Relaxed crystal structures

RbAgSnBi2 (I4/mmm), relaxed in r2SCAN:
{"group": "I4/mmm", "cell": {"a": 5.09, "c": 25.992}, "sites": [["Rb", "4e", 0, 0, 0.1338], ["Ag", "4d", 0, 0.5, 0.25], ["Sn", "4c", 0, 0.5, 0], ["Bi", "4e", 0, 0, 0.3043], ["Bi", "4e", 0, 0, 0.4242]]}

RbAgSnBi2 (I-4m2), relaxed in r2SCAN:
{"group": "I-4m2", "cell": {"a": 5.037, "c": 13.402}, "sites": [["Rb", "2a", 0, 0, 0], ["Ag", "2c", 0, 0.5, 0.25], ["Sn", "2d", 0, 0.5, 0.75], ["Bi", "4e", 0, 0, 0.3763]]}

RbAgSnBi2 (Pnma), relaxed in r2SCAN:
{"group": "Pnma", "cell": {"a": 11.127, "b": 4.906, "c": 12.459}, "sites": [["Rb", "4c", 0.2781, 0.25, 0.3301], ["Sn", "4c", 0.0362, 0.25, 0.6223], ["Ag", "4c", 0.0574, 0.25, 0.0349], ["Bi", "4c", 0.4177, 0.25, 0.663], ["Bi", "4c", 0.3339, 0.25, 0.0404]]}

RbAgSnBi2 (Pmc21), relaxed in r2SCAN:
{"group": "Pmc2_1", "cell": {"a": 4.854, "b": 12.87, "c": 10.976}, "sites": [["Rb", "2a", 0, 0.0787, 0.26], ["Ag", "2a", 0, 0.3695, 0.0526], ["Ag", "2a", 0, 0.7813, 0.0727], ["Bi", "2a", 0, 0.423, 0.4551], ["Bi", "2a", 0, 0.779, 0.3399], ["Rb", "2b", 0.5, 0.4347, 0.738], ["Sn", "2b", 0.5, 0.1104, 0.9399], ["Sn", "2b", 0.5, 0.716, 0.9087], ["Bi", "2b", 0.5, 0.093, 0.579], ["Bi", "2b", 0.5, 0.7203, 0.6291]]}

RbAgSnBi2 (Pnma), no spin, relaxed in r2SCAN:
{"group": "Pnma", "cell": {"a": 11.46, "b": 4.921, "c": 12.781}, "sites": [["Rb", "4c", 0.235, 0.25, 0.326], ["Ag", "4c", 0.0504, 0.25, 0.6357], ["Sn", "4c", 0.1229, 0.25, 0.0463], ["Bi", "4c", 0.4789, 0.25, 0.6494], ["Bi", "4c", 0.3812, 0.25, 0.0399]]}

RbAgSnBi2 (P2), relaxed in r2SCAN:
{"group": "P2", "cell": {"a": 6.639, "b": 59.5, "c": 6.694, "beta": 90.64}, "sites": [["Rb", "1b", 0, 0.98, 0.5], ["Rb", "1d", 0.5, 0.0195, 0.5], ["Rb", "1c", 0.5, 0.0611, 0], ["Rb", "1a", 0, 0.102, 0], ["Rb", "1b", 0, 0.144, 0.5], ["Rb", "1d", 0.5, 0.1849, 0.5], ["Rb", "1c", 0.5, 0.2265, 0], ["Rb", "1a", 0, 0.2679, 0], ["Rb", "1b", 0, 0.309, 0.5], ["Rb", "1d", 0.5, 0.3504, 0.5], ["Rb", "1c", 0.5, 0.3919, 0], ["Rb", "1a", 0, 0.433, 0], ["Rb", "1b", 0, 0.475, 0.5], ["Rb", "1d", 0.5, 0.5143, 0.5], ["Rb", "1c", 0.5, 0.5578, 0], ["Rb", "1a", 0, 0.5997, 0], ["Bi", "2e", 0.2387, -0.001, 0.0092], ["Bi", "2e", 0.0039, 0.0395, 0.2462], ["Bi", "2e", 0.251, 0.0821, 0.5002], ["Bi", "2e", 0.5033, 0.1231, 0.2495], ["Bi", "2e", 0.2541, 0.1638, -0.0052], ["Bi", "2e", -0.005, 0.2064, 0.2527], ["Bi", "2e", 0.2465, 0.2468, 0.5039], ["Bi", "2e", 0.5011, 0.2885, 0.2495], ["Bi", "2e", 0.2478, 0.3301, 0.0005], ["Bi", "2e", 0.0028, 0.3703, 0.2472], ["Bi", "2e", 0.2552, 0.4134, 0.4949], ["Bi", "2e", 0.4956, 0.4535, 0.2515], ["Bi", "2e", 0.2482, 0.4954, 0.0044], ["Bi", "2e", 0.0028, 0.5377, 0.2531], ["Bi", "2e", 0.2662, 0.5758, 0.4998], ["Bi", "1b", 0, 0.6277, 0.5], ["Bi", "1c", 0.5, 0.6285, 0], ["Sn", "2e", 0.2536, 0.6577, 0.2507], ["Sn", "1a", 0, 0.6852, 0], ["Sn", "1d", 0.5, 0.6859, 0.5], ["Sn", "2e", 0.2525, 0.7126, 0.7555], ["Sn", "1b", 0, 0.7388, 0.5], ["Sn", "1c", 0.5, 0.7414, 0], ["Sn", "2e", 0.2449, 0.7671, 0.2612], ["Sn", "1a", 0, 0.7945, 0], ["Sn", "1d", 0.5, 0.7961, 0.5], ["Sn", "2e", 0.3072, 0.8215, 0.8187], ["Ag", "1b", 0, 0.8275, 0.5], ["Ag", "1c", 0.5, 0.859, 0], ["Ag", "2e", 0.7014, 0.8604, 0.4082], ["Ag", "2e", 0.1011, 0.8586, 0.1952], ["Ag", "1b", 0, 0.8927, 0.5], ["Ag", "2e", 0.1951, 0.8923, 0.9028], ["Ag", "2e", 0.4012, 0.8924, 0.3006], ["Ag", "1c", 0.5, 0.9241, 0], ["Ag", "2e", 0.7226, 0.9257, 0.3968], ["Ag", "2e", 0.1046, 0.9264, 0.1973], ["Sn", "2e", 0.4363, 0.9579, 0.2762]]}

RbAgSnBi2 (C2/m), relaxed in r2SCAN:
{"group": "C2/m", "cell": {"a": 15.911, "b": 4.869, "c": 9.454, "beta": 104.45}, "sites": [["Rb", "4i", 0.5103, 0, 0.2624], ["Ag", "4i", 0.288, 0, 0.9708], ["Sn", "4i", 0.2356, 0, 0.3391], ["Bi", "4i", 0.8821, 0, 0.9569], ["Bi", "4i", 0.8502, 0, 0.4113]]}

RbAgSnBi2 (Pnma), relaxed in r2SCAN:
{"group": "Pnma", "cell": {"a": 21.486, "b": 4.868, "c": 7.12}, "sites": [["Rb", "4c", 0.1001, 0.75, 0.3726], ["Ag", "4c", 0.0219, 0.75, 0.9199], ["Sn", "4c", 0.2016, 0.25, -0.167], ["Bi", "4c", 0.0678, 0.25, 0.762], ["Bi", "4c", 0.2255, 0.25, 0.242]]}

RbAgSnBi2 (P3m1), relaxed in r2SCAN:
{"group": "P3m1", "cell": {"a": 4.581, "c": 156.468}, "sites": [["Ag", "1a", 0, 0, 0], ["Ag", "1b", "1/3", "2/3", 0.0059], ["Ag", "1c", "2/3", "1/3", 0.0112], ["Ag", "1a", 0, 0, 0.0178], ["Ag", "1b", "1/3", "2/3", 0.0239], ["Ag", "1c", "2/3", "1/3", 0.0296], ["Ag", "1a", 0, 0, 0.0358], ["Ag", "1b", "1/3", "2/3", 0.0421], ["Ag", "1c", "2/3", "1/3", 0.0479], ["Ag", "1a", 0, 0, 0.054], ["Ag", "1b", "1/3", "2/3", 0.0604], ["Ag", "1c", "2/3", "1/3", 0.066], ["Ag", "1a", 0, 0, 0.072], ["Ag", "1b", "1/3", "2/3", 0.0789], ["Ag", "1c", "2/3", "1/3", 0.084], ["Ag", "1a", 0, 0, 0.0899], ["Sn", "1b", "1/3", "2/3", 0.099], ["Sn", "1b", "1/3", "2/3", 0.144], ["Sn", "1b", "1/3", "2/3", 0.1877], ["Sn", "1b", "1/3", "2/3", 0.2313], ["Sn", "1b", "1/3", "2/3", 0.275], ["Sn", "1b", "1/3", "2/3", 0.3187], ["Sn", "1b", "1/3", "2/3", 0.3623], ["Sn", "1b", "1/3", "2/3", 0.406], ["Sn", "1b", "1/3", "2/3", 0.4497], ["Sn", "1b", "1/3", "2/3", 0.4933], ["Sn", "1b", "1/3", "2/3", 0.537], ["Sn", "1b", "1/3", "2/3", 0.5806], ["Sn", "1b", "1/3", "2/3", 0.6243], ["Sn", "1b", "1/3", "2/3", 0.6679], ["Sn", "1b", "1/3", "2/3", 0.7116], ["Sn", "1b", "1/3", "2/3", 0.7553], ["Bi", "1c", "2/3", "1/3", 0.1088], ["Bi", "1a", 0, 0, 0.1532], ["Bi", "1c", "2/3", "1/3", 0.1969], ["Bi", "1a", 0, 0, 0.2406], ["Bi", "1c", "2/3", "1/3", 0.2842], ["Bi", "1a", 0, 0, 0.3279], ["Bi", "1c", "2/3", "1/3", 0.3716], ["Bi", "1a", 0, 0, 0.4152], ["Bi", "1c", "2/3", "1/3", 0.4589], ["Bi", "1a", 0, 0, 0.5025], ["Bi", "1c", "2/3", "1/3", 0.5462], ["Bi", "1a", 0, 0, 0.5899], ["Bi", "1c", "2/3", "1/3", 0.6335], ["Bi", "1a", 0, 0, 0.6772], ["Bi", "1c", "2/3", "1/3", 0.7208], ["Bi", "1a", 0, 0, 0.7646], ["Rb", "1a", 0, 0, 0.1266], ["Rb", "1c", "2/3", "1/3", 0.1703], ["Rb", "1a", 0, 0, 0.2139], ["Rb", "1c", "2/3", "1/3", 0.2576], ["Rb", "1a", 0, 0, 0.3013], ["Rb", "1c", "2/3", "1/3", 0.3449], ["Rb", "1a", 0, 0, 0.3886], ["Rb", "1c", "2/3", "1/3", 0.4322], ["Rb", "1a", 0, 0, 0.4759], ["Rb", "1c", "2/3", "1/3", 0.5195], ["Rb", "1a", 0, 0, 0.5632], ["Rb", "1c", "2/3", "1/3", 0.6068], ["Rb", "1a", 0, 0, 0.6505], ["Rb", "1c", "2/3", "1/3", 0.6941], ["Rb", "1a", 0, 0, 0.7378], ["Rb", "1b", "1/3", "2/3", 0.7819], ["Bi", "1c", "2/3", "1/3", 0.7996], ["Bi", "1a", 0, 0, 0.8095], ["Bi", "1b", "1/3", "2/3", 0.8249], ["Bi", "1c", "2/3", "1/3", 0.835], ["Bi", "1a", 0, 0, 0.8505], ["Bi", "1b", "1/3", "2/3", 0.8607], ["Bi", "1c", "2/3", "1/3", 0.8763], ["Bi", "1a", 0, 0, 0.8865], ["Bi", "1b", "1/3", "2/3", 0.9022], ["Bi", "1c", "2/3", "1/3", 0.9124], ["Bi", "1a", 0, 0, 0.928], ["Bi", "1b", "1/3", "2/3", 0.9382], ["Bi", "1c", "2/3", "1/3", 0.9535], ["Bi", "1a", 0, 0, 0.9638], ["Bi", "1b", "1/3", "2/3", 0.9784], ["Bi", "1c", "2/3", "1/3", 0.9893]]}

RbAgSnBi2 (P-3m1), relaxed in r2SCAN:
{"group": "P-3m1", "cell": {"a": 4.579, "c": 156.63}, "sites": [["Ag", "2d", "1/3", "2/3", 0.003], ["Ag", "2c", 0, 0, 0.0091], ["Ag", "2d", "2/3", "1/3", 0.0152], ["Ag", "2d", "1/3", "2/3", 0.0214], ["Ag", "2c", 0, 0, 0.0272], ["Ag", "2d", "2/3", "1/3", 0.0332], ["Ag", "2d", "1/3", "2/3", 0.0397], ["Ag", "2c", 0, 0, 0.0456], ["Bi", "2d", "2/3", "1/3", 0.0522], ["Rb", "2c", 0, 0, 0.0698], ["Rb", "2d", "1/3", "2/3", 0.114], ["Rb", "2d", "2/3", "1/3", 0.1576], ["Rb", "2d", "1/3", "2/3", 0.2012], ["Rb", "2d", "2/3", "1/3", 0.2449], ["Rb", "2d", "1/3", "2/3", 0.2885], ["Rb", "2d", "2/3", "1/3", 0.3321], ["Rb", "2d", "1/3", "2/3", 0.3758], ["Bi", "2d", "1/3", "2/3", 0.0873], ["Bi", "2d", "2/3", "1/3", 0.131], ["Bi", "2d", "1/3", "2/3", 0.1746], ["Bi", "2d", "2/3", "1/3", 0.2182], ["Bi", "2d", "1/3", "2/3", 0.2618], ["Bi", "2d", "2/3", "1/3", 0.3054], ["Bi", "2d", "1/3", "2/3", 0.349], ["Bi", "2d", "2/3", "1/3", 0.3927], ["Sn", "2c", 0, 0, 0.0966], ["Sn", "2c", 0, 0, 0.1402], ["Sn", "2c", 0, 0, 0.1838], ["Sn", "2c", 0, 0, 0.2275], ["Sn", "2c", 0, 0, 0.2711], ["Sn", "2c", 0, 0, 0.3147], ["Sn", "2c", 0, 0, 0.3583], ["Sn", "2c", 0, 0, 0.4019], ["Bi", "2d", "1/3", "2/3", 0.4169], ["Bi", "2d", "2/3", "1/3", 0.4272], ["Bi", "2c", 0, 0, 0.4429], ["Bi", "2d", "1/3", "2/3", 0.4531], ["Bi", "2d", "2/3", "1/3", 0.4689], ["Bi", "2c", 0, 0, 0.4791], ["Bi", "2d", "1/3", "2/3", 0.4949]]}

RbAgSnBi2 (P3m1), relaxed in r2SCAN:
{"group": "P3m1", "cell": {"a": 4.841, "c": 9.283}, "sites": [["Rb", "1a", 0, 0, 0], ["Bi", "1b", "1/3", "2/3", 0.2686], ["Ag", "1c", "2/3", "1/3", 0.2779], ["Sn", "1b", "1/3", "2/3", 0.58], ["Bi", "1c", "2/3", "1/3", 0.7085]]}

RbSnBi (P63mc), no spin, relaxed in r2SCAN:
{"group": "P6_3mc", "cell": {"a": 4.565, "c": 13.692}, "sites": [["Sn", "2a", 0, 0, 0.3005], ["Bi", "2b", "2/3", "1/3", 0.1947], ["Rb", "2b", "1/3", "2/3", -0.0003]]}

RbAgSnBi2 (Pnma), relaxed in r2SCAN+rVV10:
{"group": "Pnma", "cell": {"a": 10.913, "b": 4.884, "c": 12.387}, "sites": [["Rb", "4c", 0.2776, 0.25, 0.329], ["Sn", "4c", 0.0393, 0.25, 0.6245], ["Ag", "4c", 0.0581, 0.25, 0.0344], ["Bi", "4c", 0.4146, 0.25, 0.6628], ["Bi", "4c", 0.3333, 0.25, 0.038]]}

RbAgSnBi2 (P-3m1), relaxed in r2SCAN+rVV10:
{"group": "P-3m1", "cell": {"a": 4.548, "c": 154.554}, "sites": [["Ag", "2d", "1/3", "2/3", 0.0031], ["Ag", "2c", 0, 0, 0.0091], ["Ag", "2d", "2/3", "1/3", 0.0153], ["Ag", "2d", "1/3", "2/3", 0.0215], ["Ag", "2c", 0, 0, 0.0274], ["Ag", "2d", "2/3", "1/3", 0.0334], ["Ag", "2d", "1/3", "2/3", 0.0399], ["Ag", "2c", 0, 0, 0.0458], ["Bi", "2d", "2/3", "1/3", 0.0526], ["Rb", "2c", 0, 0, 0.0701], ["Rb", "2d", "1/3", "2/3", 0.1143], ["Rb", "2d", "2/3", "1/3", 0.158], ["Rb", "2d", "1/3", "2/3", 0.2016], ["Rb", "2d", "2/3", "1/3", 0.2453], ["Rb", "2d", "1/3", "2/3", 0.289], ["Rb", "2d", "2/3", "1/3", 0.3327], ["Rb", "2d", "1/3", "2/3", 0.3764], ["Bi", "2d", "1/3", "2/3", 0.0875], ["Bi", "2d", "2/3", "1/3", 0.1312], ["Bi", "2d", "1/3", "2/3", 0.1749], ["Bi", "2d", "2/3", "1/3", 0.2186], ["Bi", "2d", "1/3", "2/3", 0.2622], ["Bi", "2d", "2/3", "1/3", 0.3059], ["Bi", "2d", "1/3", "2/3", 0.3496], ["Bi", "2d", "2/3", "1/3", 0.3934], ["Sn", "2c", 0, 0, 0.097], ["Sn", "2c", 0, 0, 0.1406], ["Sn", "2c", 0, 0, 0.1843], ["Sn", "2c", 0, 0, 0.2279], ["Sn", "2c", 0, 0, 0.2716], ["Sn", "2c", 0, 0, 0.3153], ["Sn", "2c", 0, 0, 0.3589], ["Sn", "2c", 0, 0, 0.4027], ["Bi", "2d", "1/3", "2/3", 0.4174], ["Bi", "2d", "2/3", "1/3", 0.4279], ["Bi", "2c", 0, 0, 0.4432], ["Bi", "2d", "1/3", "2/3", 0.4537], ["Bi", "2d", "2/3", "1/3", 0.469], ["Bi", "2c", 0, 0, 0.4794], ["Bi", "2d", "1/3", "2/3", 0.4948]]}

RbAgSnBi2 (P-3m1), relaxed in r2SCAN:
{"group": "P-3m1", "cell": {"a": 4.624, "c": 153.242}, "sites": [["Ag", "2d", "1/3", "2/3", 0.0028], ["Ag", "2c", 0, 0, 0.0093], ["Ag", "2d", "2/3", "1/3", 0.0157], ["Sn", "2d", "1/3", "2/3", 0.0219], ["Ag", "2c", 0, 0, 0.0289], ["Ag", "2d", "2/3", "1/3", 0.0352], ["Ag", "2d", "1/3", "2/3", 0.0408], ["Ag", "2c", 0, 0, 0.0476], ["Ag", "2d", "2/3", "1/3", 0.0539], ["Bi", "2d", "1/3", "2/3", 0.06], ["Rb", "2c", 0, 0, 0.0771], ["Rb", "2d", "2/3", "1/3", 0.1213], ["Rb", "2c", 0, 0, 0.1656], ["Rb", "2d", "2/3", "1/3", 0.2098], ["Rb", "2c", 0, 0, 0.254], ["Rb", "2d", "2/3", "1/3", 0.2983], ["Rb", "2c", 0, 0, 0.3425], ["Rb", "2d", "2/3", "1/3", 0.3867], ["Bi", "2d", "2/3", "1/3", 0.0943], ["Bi", "2c", 0, 0, 0.1386], ["Bi", "2d", "2/3", "1/3", 0.1828], ["Bi", "2c", 0, 0, 0.227], ["Bi", "2d", "2/3", "1/3", 0.2713], ["Bi", "2c", 0, 0, 0.3155], ["Bi", "2d", "2/3", "1/3", 0.3598], ["Sn", "2d", "1/3", "2/3", 0.1037], ["Sn", "2d", "1/3", "2/3", 0.1479], ["Sn", "2d", "1/3", "2/3", 0.1921], ["Sn", "2d", "1/3", "2/3", 0.2364], ["Sn", "2d", "1/3", "2/3", 0.2806], ["Sn", "2d", "1/3", "2/3", 0.3249], ["Sn", "2d", "1/3", "2/3", 0.3692], ["Bi", "2c", 0, 0, 0.4046], ["Bi", "2d", "1/3", "2/3", 0.4145], ["Bi", "2d", "2/3", "1/3", 0.43], ["Bi", "2c", 0, 0, 0.4402], ["Bi", "2d", "1/3", "2/3", 0.4559], ["Bi", "2d", "2/3", "1/3", 0.4661], ["Bi", "2c", 0, 0, 0.4819], ["Bi", "2d", "1/3", "2/3", 0.4921]]}

RbAgSnBi2 (I4mm), relaxed in r2SCAN:
{"group": "I4mm", "cell": {"a": 5.254, "c": 11.721}, "sites": [["Rb", "2a", 0, 0, 0], ["Ag", "2a", 0, 0, 0.3705], ["Sn", "2a", 0, 0, 0.6073], ["Bi", "4b", 0, 0.5, 0.2521]]}

RbAgSnBi2 (I4mm), relaxed in r2SCAN+rVV10:
{"group": "I4mm", "cell": {"a": 5.219, "c": 11.609}, "sites": [["Rb", "2a", 0, 0, 0], ["Ag", "2a", 0, 0, 0.37], ["Sn", "2a", 0, 0, 0.6065], ["Bi", "4b", 0, 0.5, 0.2522]]}
